Relaxed structures from a DFT study of interstitial C near the interface of SiO2 on the polar faces of 4H-SiC

They can include metastable forms and reference structures, such as a clean host or a free molecule. Learned potentials proposed many of the starting structures, and made any amorphous part.

A periodic cell (C183H16O126Si240, charge +1, net moment 1 μB), relaxed in HSE06:
565
Lattice="10.6704 11.089 0 -11.524 11.089 0 -0.8096 0.6209 25.9901" pbc="T T T"
C 4.052 4.626 0.47
C 3.622 15.717 0.512
C 3.154 7.62 0.596
C -6.593 12.722 0.649
C 2.732 18.711 0.635
C 0.93 5.284 0.652
C -4.956 6.859 0.708
C 6.153 6.86 0.681
C -2.833 9.027 0.708
C 8.266 9.027 0.705
C -3.563 12.13 0.74
C 7.522 12.127 0.738
C 4.498 12.714 0.658
C 0.537 16.385 0.731
C 1.879 2.377 0.763
C -1.106 3.044 0.783
C -1.937 6.06 0.795
C 0.173 8.285 0.806
C -5.799 9.815 0.789
C 5.297 9.819 0.771
C -8.786 10.559 0.767
C 2.312 10.553 0.762
C -0.678 11.197 0.775
C 10.417 11.2 0.773
C 1.456 13.463 0.77
C -1.509 14.134 0.798
C -4.482 14.964 0.755
C 6.588 14.971 0.785
C -2.343 17.153 0.811
C -0.25 19.376 0.813
Si 2.696 5.834 1.062
Si -7.901 13.984 1.223
Si 3.195 13.981 1.241
Si -5.778 16.203 1.235
Si 2.318 16.938 1.177
Si -3.26 7.318 1.349
Si -6.232 8.084 1.337
Si 4.867 8.088 1.287
Si 1.888 8.812 1.336
Si -4.069 10.323 1.277
Si 7.026 10.321 1.272
Si 5.296 16.214 1.298
Si -3.676 18.407 1.345
Si 1.462 19.906 1.35
Si 0.584 3.573 1.364
Si -2.379 4.313 1.388
Si -0.248 6.574 1.409
Si -1.125 9.496 1.381
Si -7.069 11.042 1.364
Si 4.025 11.036 1.368
Si -10.072 11.748 1.385
Si 1.028 11.744 1.386
Si -4.93 13.259 1.352
Si 6.158 13.257 1.359
Si 0.179 14.663 1.393
Si -2.784 15.401 1.387
Si -0.656 17.671 1.443
Si -1.548 20.587 1.38
Si -1.893 12.449 1.506
Si 9.193 12.449 1.497
C 2.646 5.811 2.972
C -5.788 16.187 3.144
C 2.319 16.928 3.129
C 0.589 3.598 3.246
C -3.239 7.317 3.231
C 4.863 8.048 3.182
C -6.229 8.073 3.22
C 1.9 8.795 3.234
C -4.069 10.313 3.196
C 7.02 10.299 3.194
C -7.066 11.039 3.244
C -4.933 13.244 3.242
C 6.157 13.231 3.244
C -7.907 13.991 3.161
C 3.19 13.978 3.169
C 5.289 16.196 3.199
C -3.652 18.405 3.238
C 1.474 19.894 3.237
C -2.381 4.351 3.261
C -0.256 6.563 3.267
C -1.104 9.517 3.263
C 4.029 11.015 3.252
C 1.04 11.749 3.266
C -10.061 11.758 3.265
C -1.922 12.474 3.34
C 9.16 12.469 3.332
C 0.194 14.692 3.269
C -2.787 15.441 3.26
C -0.65 17.658 3.296
C -1.529 20.609 3.263
Si 4.351 6.278 3.518
Si 2.307 4.114 3.775
Si 1.458 7.064 3.808
Si -4.518 8.573 3.835
Si 6.58 8.558 3.828
Si -6.216 14.486 3.836
Si 4.876 14.472 3.847
Si 1.916 15.21 3.825
Si -4.078 16.68 3.84
Si 4.014 17.43 3.826
Si 0.194 1.888 3.913
Si -0.676 4.838 3.879
Si -3.675 5.593 3.852
Si -1.539 7.802 3.879
Si -7.496 9.309 3.867
Si 3.606 9.279 3.868
Si 0.612 10.021 3.88
Si -2.376 10.749 3.901
Si 8.717 10.744 3.898
Si -5.357 11.52 3.861
Si 5.736 11.51 3.865
Si -8.343 12.27 3.855
Si 2.756 12.258 3.86
Si -0.216 12.98 3.925
Si -3.224 13.719 3.89
Si 7.859 13.716 3.89
Si -1.072 15.929 3.892
Si 1.07 18.16 3.854
Si -1.94 18.893 3.89
Si 0.189 21.115 3.882
C 3.988 6.2 5.29
C 2.293 4.099 5.706
C -3.667 5.598 5.744
C 1.394 7.095 5.722
C -4.521 8.573 5.734
C 6.635 8.594 5.74
C 4.886 14.469 5.747
C 1.93 15.212 5.736
C -3.973 16.675 5.739
C 4.025 17.437 5.729
C 1.076 18.166 5.749
C 0.19 1.889 5.788
C -0.678 4.848 5.762
C -1.551 7.817 5.763
C -7.492 9.314 5.76
C 3.621 9.283 5.782
C -10.469 10.038 5.775
C 0.622 10.028 5.775
C -2.374 10.755 5.781
C 8.736 10.763 5.78
C -5.353 11.512 5.754
C 5.743 11.505 5.76
C -8.334 12.281 5.757
C 2.758 12.259 5.764
C -0.219 12.984 5.799
C -3.215 13.719 5.773
C 7.864 13.719 5.771
C -6.193 14.499 5.751
C -1.04 15.934 5.771
C -1.918 18.904 5.773
C 4.95 6.486 6.123
Si 0.597 3.609 6.375
Si -2.388 4.361 6.371
Si 2.521 5.808 6.38
Si -0.288 6.586 6.367
Si -3.257 7.332 6.361
Si -6.219 8.073 6.371
Si -9.186 8.803 6.391
Si 1.896 8.795 6.394
Si -1.092 9.531 6.398
Si -4.083 10.278 6.397
Si 7.042 10.313 6.407
Si -7.06 11.034 6.391
Si 4.037 11.039 6.404
Si -10.038 11.765 6.401
Si 1.057 11.755 6.408
Si -1.936 12.478 6.39
Si 9.149 12.489 6.387
Si -4.923 13.218 6.383
Si 6.156 13.231 6.383
Si -7.91 14.001 6.385
Si 3.192 13.982 6.392
Si 0.238 14.711 6.385
Si -2.725 15.429 6.379
Si 5.296 16.203 6.362
Si 2.341 16.934 6.385
Si -0.624 17.669 6.374
Si -3.619 18.425 6.372
Si -1.5 20.629 6.403
Si 4.988 8.272 6.546
Si -5.554 16.096 6.478
C -2.367 4.362 8.248
C -5.371 5.117 8.244
C 2.773 5.859 8.247
C -0.218 6.587 8.241
C -3.239 7.337 8.235
C -0.629 17.675 8.249
C -3.65 18.429 8.245
C 0.646 3.636 8.251
C -6.211 8.071 8.265
C -9.186 8.804 8.279
C 1.909 8.801 8.28
C -1.084 9.537 8.281
C -4.08 10.282 8.286
C 7.025 10.296 8.3
C -7.058 11.03 8.285
C 4.041 11.032 8.301
C -10.039 11.769 8.289
C 1.058 11.761 8.296
C -1.939 12.481 8.261
C 9.157 12.489 8.258
C -4.932 13.216 8.265
C 6.158 13.221 8.264
C -7.904 13.986 8.278
C 3.192 13.98 8.289
C 0.231 14.718 8.262
C -2.772 15.443 8.258
C -5.75 16.188 8.316
C 2.337 16.936 8.281
C -1.505 20.632 8.285
C 4.914 8.125 8.379
Si -1.941 6.119 8.827
Si 6.565 14.954 8.839
Si -2.345 17.206 8.835
Si -1.056 3.114 8.851
Si 1.047 5.353 8.911
Si -4.935 6.837 8.89
Si -7.905 7.571 8.919
Si 3.192 7.589 8.931
Si 0.196 8.305 8.903
Si -2.8 9.048 8.904
Si -5.786 9.789 8.923
Si -8.76 10.529 8.916
Si 2.337 10.531 8.925
Si -11.754 11.275 8.911
Si -0.658 11.267 8.912
Si -3.64 12.003 8.923
Si 7.459 12.023 8.927
Si -6.634 12.745 8.943
Si -9.61 13.497 8.922
Si 1.492 13.493 8.932
Si -1.465 14.191 8.86
Si -4.493 14.922 8.884
Si -7.477 15.698 8.915
Si 3.61 15.703 8.922
Si 0.635 16.438 8.917
Si -5.33 17.936 8.934
Si -0.221 19.396 8.905
Si -3.215 20.148 8.916
Si 5.327 9.839 8.992
Si 4.46 12.755 8.952
C -1.037 3.101 10.707
C -1.931 6.125 10.671
C -1.46 14.183 10.716
C -4.521 14.931 10.716
C 6.561 14.943 10.686
C -2.353 17.214 10.68
C 1.062 5.351 10.812
C -4.928 6.835 10.784
C -7.899 7.573 10.821
C 3.201 7.573 10.827
C 0.2 8.299 10.789
C -2.797 9.048 10.796
C -5.783 9.789 10.825
C -8.763 10.531 10.801
C 2.336 10.528 10.81
C -11.758 11.282 10.799
C -0.661 11.277 10.8
C -3.638 12.013 10.829
C 7.461 12.023 10.834
C -9.608 13.507 10.824
C 1.489 13.502 10.834
C -7.477 15.709 10.817
C 3.616 15.704 10.825
C 0.632 16.435 10.823
C -5.343 17.927 10.812
C -0.227 19.389 10.792
C -3.222 20.142 10.806
C 5.322 9.81 10.87
C -6.636 12.747 10.868
C 4.459 12.748 10.877
Si -2.361 4.359 11.093
Si -2.772 15.446 11.11
Si -5.322 5.099 11.391
Si -0.254 6.567 11.396
Si -3.212 7.303 11.388
Si -9.194 8.805 11.42
Si 1.901 8.805 11.425
Si -1.08 9.546 11.397
Si -4.072 10.281 11.443
Si -10.044 11.772 11.407
Si 1.051 11.769 11.414
Si -5.741 16.184 11.402
Si -0.674 17.655 11.404
Si -3.626 18.395 11.407
Si -1.501 20.639 11.401
Si -1.501 1.435 11.46
Si 0.611 3.627 11.455
Si 2.773 5.85 11.458
Si -6.192 8.065 11.466
Si 4.91 8.073 11.483
Si 7.036 10.295 11.464
Si -7.07 11.003 11.482
Si 4.024 11.014 11.504
Si -1.929 12.516 11.461
Si -4.909 13.249 11.467
Si 6.185 13.262 11.46
Si -7.916 13.997 11.5
Si 3.18 13.999 11.509
Si 0.186 14.714 11.465
Si 2.344 16.938 11.458
C -2.352 4.341 12.815
C -2.772 15.433 12.829
C -5.273 5.086 13.268
C -0.279 6.535 13.292
C -3.191 7.271 13.279
C -9.212 8.802 13.29
C 1.883 8.8 13.295
C -1.075 9.56 13.262
C -4.072 10.282 13.328
C 7.032 10.289 13.344
C -10.04 11.774 13.261
C 1.055 11.771 13.268
C -5.699 16.173 13.275
C -0.704 17.626 13.302
C -3.612 18.363 13.295
C -1.499 20.653 13.267
C -1.506 1.459 13.432
C 0.571 3.632 13.403
C 2.791 5.864 13.356
C -6.173 8.059 13.404
C 4.926 8.062 13.416
C -7.072 10.985 13.402
C 4.021 10.989 13.417
C -1.936 12.544 13.432
C -4.896 13.268 13.392
C 6.201 13.273 13.388
C 0.144 14.718 13.413
C 2.364 16.953 13.359
C -7.935 14.017 13.458
C 3.161 14.017 13.467
Si -0.898 4.797 13.842
Si -3.453 5.44 13.79
Si -1.497 7.817 13.843
Si -3.876 16.529 13.802
Si -2.735 2.887 13.877
Si -6.536 6.303 13.923
Si 4.561 6.302 13.928
Si 1.425 7.075 13.894
Si -10.47 10.053 13.883
Si 0.622 10.051 13.886
Si -2.363 10.776 13.931
Si 8.741 10.782 13.94
Si -3.16 13.973 13.883
Si -1.32 15.887 13.856
Si 1.003 18.168 13.896
Si -1.917 18.91 13.854
Si 0.233 1.88 13.992
Si 2.252 4.202 14.039
Si -4.428 8.528 13.959
Si 6.674 8.533 13.972
Si -7.537 9.219 14.034
Si 3.558 9.221 14.043
Si -5.35 11.519 13.971
Si 5.748 11.526 13.976
Si -8.357 12.242 13.961
Si 2.736 12.245 13.972
Si -0.198 12.966 13.997
Si -6.17 14.506 13.966
Si 4.927 14.511 13.965
Si 1.824 15.292 14.046
C -2.369 4.413 15.131
C -2.796 15.498 15.143
H 1.264 7.141 15.341
H 0.842 18.242 15.343
O -6.299 6.166 15.55
O -1.552 7.944 15.471
O -10.419 10.223 15.524
O 0.672 10.218 15.528
O -1.971 19.041 15.482
O 0.435 1.666 15.649
O 4.794 6.163 15.553
O -4.099 8.56 15.587
O 7.005 8.567 15.598
O -7.771 8.941 15.648
O -2.357 10.51 15.558
O 8.75 10.518 15.568
O -5.464 11.527 15.585
O 5.633 11.536 15.589
O -8.567 12.125 15.589
O 2.522 12.126 15.599
O -6.013 14.721 15.594
O 5.09 14.726 15.593
O 1.992 4.491 15.65
O 3.322 8.94 15.655
O -0.001 12.748 15.655
O 1.562 15.582 15.658
Si -2.605 9 16.124
Si -3.024 20.098 16.134
H -2.385 4.455 16.216
Si -9.99 11.64 16.218
Si 1.1 11.636 16.223
H -2.816 15.538 16.228
Si -6.344 16.004 16.524
Si 4.757 16.009 16.522
H -0.701 1.773 17.091
Si 2.393 5.137 17.09
O 2.437 6.751 17.086
Si 3.07 8.246 17.116
Si -8.026 8.25 17.11
Si -5.307 11.838 17.148
H -1.13 12.859 17.093
Si 1.969 16.229 17.096
O 2.013 17.843 17.085
Si 5.789 11.841 17.153
O -4.077 12.865 17.319
O 7.02 12.866 17.323
O -7.653 15.661 17.401
O 3.448 15.664 17.4
O -4.833 5.281 17.658
O -2.345 8.941 17.69
O -6.639 12.55 17.747
O -5.262 16.367 17.658
O -2.768 20.038 17.7
O -6.571 8.194 17.794
O 4.527 8.189 17.797
O -9.875 11.497 17.817
O 1.218 11.492 17.822
O 4.456 12.553 17.75
O -1.085 1.548 17.947
O -5.031 10.407 17.865
O 6.062 10.408 17.865
O -1.512 12.637 17.95
O -9.026 9.1 18.056
O 2.072 9.096 18.064
O 1.494 4.585 18.314
O 1.076 15.683 18.327
Si -2.923 13.247 18.383
Si 8.175 13.247 18.384
O -2.391 3.779 18.508
O -2.818 14.868 18.508
Si -5.526 9.072 18.64
Si 5.571 9.072 18.641
O -2.156 6.478 18.709
O -2.587 17.567 18.704
Si -2.715 7.984 18.933
Si -9.627 10.321 18.934
Si 1.47 10.319 18.938
Si -3.139 19.074 18.937
O -4.325 8.07 19.038
O -4.749 19.164 19.043
Si -6.98 13.306 19.142
Si 4.117 13.309 19.146
Si -5.229 5.04 19.253
O -8.542 13.695 19.267
O 2.556 13.697 19.272
Si -5.656 16.127 19.253
O -6.053 14.575 19.416
O 5.045 14.577 19.418
Si -2.411 5.071 19.484
Si -2.838 16.162 19.483
Si 1.874 3.707 19.637
Si 1.452 14.802 19.648
H -6.277 5.939 19.725
O 0.061 10.018 19.655
H -6.704 17.026 19.725
O -0.365 21.11 19.654
O 7.74 12.546 19.777
O -3.36 12.55 19.777
O -6.238 9.56 19.989
O 4.855 9.559 19.989
O -3.884 5.228 20.134
O -4.311 16.316 20.134
O 0.521 3.002 20.177
O -8.593 10.656 20.156
O 2.503 10.657 20.16
O 0.096 14.099 20.184
O -2.059 8.594 20.261
O -6.577 12.255 20.289
O 4.52 12.255 20.292
O -2.476 19.672 20.267
O -1.319 4.845 20.644
O -1.745 15.942 20.643
Si -7.046 10.765 20.668
Si 4.05 10.766 20.669
Si -1.016 9.69 20.811
Si -1.437 20.774 20.814
O 2.422 4.659 20.858
O 2.004 15.745 20.875
Si -0.52 3.588 21.281
O -1.856 10.978 21.307
O 9.236 10.968 21.309
Si 8.241 12.247 21.275
Si -2.856 12.254 21.275
Si -0.947 14.687 21.286
O -1.557 2.45 21.73
O -1.989 13.55 21.731
O 1.028 6.687 21.755
O 0.627 17.784 21.765
O -0.252 9.012 22.069
O -0.667 20.102 22.071
Si 1.64 5.24 22.158
O -6.584 10.678 22.219
O 4.515 10.676 22.22
O -4.177 12.022 22.203
O 6.918 12.024 22.205
Si 1.223 16.331 22.174
O 0.409 4.205 22.478
O -0.02 15.304 22.485
Si 0.167 7.625 22.751
Si -0.235 18.721 22.761
Si -5.475 11.524 23.058
Si 5.619 11.526 23.06
O -1.167 6.792 23.195
O -1.554 17.877 23.22
O 2.531 5.494 23.487
O 2.099 16.576 23.513
O 4.786 12.65 23.84
O -6.298 12.652 23.84
O 1.125 7.904 24.037
O -2.331 4.447 24.098
O -2.7 15.55 24.13
O 0.71 19.004 24.052
O -7.401 14.78 24.213
O 3.693 14.786 24.247
O -1.363 2.029 24.331
O -6.032 5.993 24.324
O -7.175 8.183 24.282
O -4.437 8.25 24.298
O 3.924 8.184 24.259
O -8.728 10.115 24.348
O 2.364 10.117 24.32
O -4.936 10.654 24.297
O 6.162 10.654 24.296
O -0.01 11.247 24.348
O -11.104 11.26 24.348
O -1.769 13.119 24.333
O -6.45 17.082 24.298
O -4.85 19.338 24.28
Si -1.569 5.864 24.447
O -2.392 10.373 24.357
O -8.899 12.671 24.38
O 2.192 12.673 24.383
O -2.814 21.463 24.355
Si -1.936 16.965 24.488
Si -7.844 16.254 24.577
Si 3.245 16.259 24.614
Si 2.424 8.564 24.74
Si -7.444 13.289 24.75
Si -5.793 7.515 24.831
Si 5.312 7.518 24.801
Si -8.669 8.561 24.774
Si -3.792 9.673 24.843
Si 7.31 9.674 24.837
Si 3.648 13.288 24.76
Si -9.604 11.324 24.914
Si 1.491 11.321 24.908
Si -1.473 11.627 24.901
Si 9.624 11.631 24.9
Si -2.334 3.115 25.051
Si -2.727 14.207 25.065
O -0.166 5.618 25.254
O -0.532 16.751 25.312
O -2.584 6.752 25.351
O -4.073 13.224 25.358
O 6.995 13.222 25.353
O -2.971 17.857 25.371
H 0.992 3.001 25.658
H -0.653 8.873 25.701
H -6.636 10.447 25.686
H 4.461 10.472 25.669
H 0.566 14.094 25.666
H -5.244 15.549 25.652
H 5.804 15.577 25.681
H -1.078 19.951 25.709
